Relaxed structures: I4/m Nb5Se4(110) on Fm-3m CoSi2(111)

4 cells of Nb5Se4(110) on 8 of CoSi2(111), with [1-11] along [10-1]; the film is strained by +4.3% and −3.0% in the plane and −0.2% along its normal. The learned potential PET-MAD placed the film on the substrate, for up to three pairs of terminations. DFT then relaxed up to 6 Å on each side of the interface, with the rest of the substrate held and the rest of the film rigid, and the same atoms of each slab alone.

The interface (32 Co, 40 Nb, 32 Se and 64 Si atoms), relaxed in r2SCAN+rVV10:
168
Lattice="-7.5065 0 0 3.7533 -13.0017 0 0 0 38.4" pbc="T T F"
Si -3.759 -10.834 7.146
Si -0.005 -10.834 7.146
Si -1.882 -7.583 7.146
Si 1.871 -7.583 7.146
Si -3.759 -4.333 7.146
Si -0.005 -4.333 7.146
Si -5.635 -1.083 7.146
Si -1.882 -1.083 7.146
Co -1.881 -9.753 7.764
Co 1.873 -9.753 7.764
Co -3.757 -6.503 7.764
Co -0.004 -6.503 7.764
Co -5.634 -3.252 7.764
Co -1.881 -3.252 7.764
Co -3.757 -0.002 7.764
Co -0.004 -0.002 7.764
Si -1.881 -11.919 8.54
Si 1.873 -11.919 8.54
Si -3.757 -8.668 8.54
Si -0.004 -8.668 8.54
Si -5.634 -5.418 8.54
Si -1.881 -5.418 8.54
Si -3.757 -2.167 8.54
Si -0.004 -2.167 8.54
Si -0.003 -13 10.064
Si 3.75 -13 10.064
Si -1.879 -9.75 10.064
Si 1.874 -9.75 10.064
Si -3.756 -6.499 10.064
Si -0.003 -6.499 10.064
Si -5.633 -3.249 10.064
Si -1.879 -3.249 10.064
Co -1.883 -11.918 10.837
Co 1.87 -11.918 10.837
Co -3.76 -8.668 10.837
Co -0.007 -8.668 10.837
Co -5.636 -5.417 10.837
Co -1.883 -5.417 10.837
Co -3.76 -2.167 10.837
Co -0.007 -2.167 10.837
Si -3.757 -10.834 11.604
Si -0.003 -10.834 11.604
Si -1.88 -7.583 11.604
Si 1.873 -7.583 11.604
Si -3.757 -4.333 11.604
Si -0.003 -4.333 11.604
Si -5.633 -1.083 11.604
Si -1.88 -1.083 11.604
Si -1.889 -11.902 13.141
Si 1.868 -11.91 13.139
Si -3.768 -8.652 13.146
Si -0.003 -8.637 13.148
Si -5.625 -5.402 13.14
Si -1.878 -5.401 13.139
Si -3.76 -2.155 13.143
Si -0.004 -2.158 13.134
Co -3.779 -10.828 13.914
Co -0.005 -10.814 13.891
Co -1.898 -7.556 13.921
Co 1.876 -7.557 13.927
Co -3.746 -4.331 13.909
Co -0.001 -4.328 13.879
Co -5.65 -1.074 13.903
Co -1.878 -1.081 13.883
Si -0.007 -12.995 14.614
Si -1.895 -9.738 14.607
Si -5.632 -3.248 14.632
Si 3.734 -12.997 14.658
Si 1.859 -9.727 14.669
Si -3.769 -6.481 14.713
Si -0.014 -6.488 14.675
Si -1.879 -3.244 14.662
Si 0.013 -4.318 16.133
Si -1.853 -1.094 16.149
Si -3.81 -10.823 16.202
Si 0.016 -10.832 16.164
Si -1.902 -7.561 16.201
Si 1.86 -7.544 16.212
Si -3.739 -4.327 16.179
Si -5.652 -1.086 16.185
Co -1.881 -9.757 16.852
Co -5.62 -3.246 16.918
Co -3.729 -0.031 16.879
Co 1.861 -9.711 16.995
Co -0.028 -6.498 17.005
Co -1.864 -3.251 16.994
Co -0.043 -0.014 16.972
Co -3.775 -6.438 17.084
Si -1.906 -11.927 17.389
Si -3.757 -8.66 17.532
Si -3.73 -2.148 17.488
Si 1.826 -11.87 17.61
Si -0.003 -8.636 17.617
Si -5.716 -5.379 17.589
Si -1.77 -5.343 17.627
Si 0.008 -2.225 17.636
Se -3.283 -5.658 19.581
Se -1.24 -11.991 19.698
Se -2.157 -8.738 19.78
Nb -1.554 -3.539 19.825
Nb 0.376 -9.909 19.94
Nb -0.64 -6.554 19.882
Se -4.068 -2.252 19.903
Nb -2.541 -0.003 19.852
Se 1.726 -7.751 20.541
Se 0.818 -4.507 20.533
Se -0.225 -1.281 20.5
Se 2.726 -11.007 20.592
Nb -2.379 -10.598 21.605
Nb -3.4 -7.233 21.63
Nb -4.286 -4.192 21.584
Nb -5.348 -0.732 21.6
Nb -0.638 -8.367 22.139
Nb -1.59 -5.129 22.144
Nb -2.528 -1.881 22.118
Nb 0.304 -11.638 22.159
Nb 3.025 -12.706 22.633
Nb 2.073 -9.421 22.627
Nb 1.146 -6.184 22.624
Nb 0.168 -2.921 22.611
Se -4.91 -2.497 23.594
Se -2.12 -12.247 23.717
Se -3.026 -8.998 23.652
Se -3.999 -5.755 23.728
Nb -0.693 -10.134 24.37
Nb -1.631 -6.883 24.37
Nb -2.57 -3.633 24.37
Nb -3.508 -0.382 24.37
Se 1.808 -11.242 24.493
Se 0.869 -7.992 24.493
Se -0.069 -4.742 24.493
Se -1.007 -1.491 24.493
Se -1.74 -10.393 26.735
Se -2.679 -7.142 26.735
Se -3.617 -3.892 26.735
Se -4.555 -0.641 26.735
Nb 0.754 -11.498 26.862
Nb -0.185 -8.248 26.862
Nb -1.123 -4.997 26.862
Nb -2.061 -1.747 26.862
Se 3.148 -12.614 27.503
Se 2.21 -9.363 27.503
Se 1.271 -6.113 27.503
Se 0.333 -2.862 27.503
Nb -1.967 -12.188 28.742
Nb -2.905 -8.937 28.742
Nb -3.844 -5.687 28.742
Nb -4.782 -2.436 28.742
Nb -0.127 -9.978 29.016
Nb -1.065 -6.727 29.016
Nb -2.003 -3.477 29.016
Nb -2.942 -0.227 29.016
Nb 2.548 -11.046 29.56
Nb 1.609 -7.796 29.56
Nb 0.671 -4.546 29.56
Nb -0.267 -1.295 29.56
Se -2.758 -10.673 30.881
Se -3.696 -7.423 30.881
Se -4.635 -4.172 30.881
Se -5.573 -0.922 30.881
Nb -0.345 -11.784 31.001
Nb -1.283 -8.534 31.001
Nb -2.222 -5.283 31.001
Nb -3.16 -2.033 31.001
Se 2.09 -12.888 31.447
Se 1.151 -9.637 31.447
Se 0.213 -6.387 31.447
Se -0.725 -3.136 31.447

The strained slab of I4/m Nb5Se4(110) alone (40 Nb and 32 Se atoms), relaxed in r2SCAN+rVV10:
72
Lattice="-7.5065 0 0 3.7533 -13.0017 0 0 0 25.6" pbc="T T F"
Se -1.09 -12.312 6.928
Se -1.837 -9.011 6.91
Se -2.967 -5.812 6.928
Se -3.713 -2.51 6.91
Se 2.969 -11.238 7.377
Nb 0.53 -10.287 7.409
Nb -0.507 -6.755 7.405
Se 1.092 -4.738 7.377
Nb -1.347 -3.787 7.409
Nb -2.384 -0.254 7.405
Se 1.88 -8.036 7.604
Se 0.002 -1.535 7.605
Nb -2.382 -10.835 8.844
Nb -3.329 -7.682 8.822
Nb -4.258 -4.335 8.844
Nb -5.205 -1.181 8.821
Nb 0.222 -11.973 9.422
Nb -0.637 -8.705 9.387
Nb -1.655 -5.473 9.422
Nb -2.513 -2.204 9.386
Nb 2.992 -12.923 9.655
Nb 2.114 -9.83 9.652
Nb 1.116 -6.423 9.655
Nb 0.238 -3.33 9.652
Se -2.112 -12.583 10.86
Se -3.011 -9.317 10.89
Se -3.988 -6.082 10.86
Se -4.887 -2.817 10.89
Nb -0.63 -10.442 11.568
Nb -1.568 -7.191 11.568
Nb -2.507 -3.941 11.568
Nb -3.445 -0.691 11.568
Se 1.87 -11.551 11.691
Se 0.932 -8.3 11.691
Se -0.006 -5.05 11.691
Se -0.945 -1.8 11.691
Se -1.677 -10.701 13.933
Se -2.616 -7.45 13.933
Se -3.554 -4.2 13.933
Se -4.492 -0.95 13.933
Nb 0.817 -11.806 14.06
Nb -0.122 -8.556 14.06
Nb -1.06 -5.305 14.06
Nb -1.998 -2.055 14.06
Se 3.211 -12.922 14.702
Se 2.273 -9.671 14.702
Se 1.334 -6.421 14.702
Se 0.396 -3.171 14.702
Nb -1.904 -12.496 15.94
Nb -2.842 -9.245 15.94
Nb -3.781 -5.995 15.94
Nb -4.719 -2.745 15.94
Nb -0.064 -10.286 16.215
Nb -1.002 -7.036 16.215
Nb -1.941 -3.785 16.215
Nb -2.879 -0.535 16.215
Nb 2.611 -11.355 16.758
Nb 1.672 -8.104 16.758
Nb 0.734 -4.854 16.758
Nb -0.204 -1.603 16.758
Se -2.695 -10.982 18.079
Se -3.634 -7.731 18.079
Se -4.572 -4.481 18.079
Se -5.51 -1.23 18.079
Nb -0.282 -12.093 18.199
Nb -1.22 -8.842 18.199
Nb -2.159 -5.592 18.199
Nb -3.097 -2.341 18.199
Se 1.214 -9.945 18.645
Se 0.276 -6.695 18.645
Se -0.662 -3.445 18.645
Se -1.601 -0.194 18.645
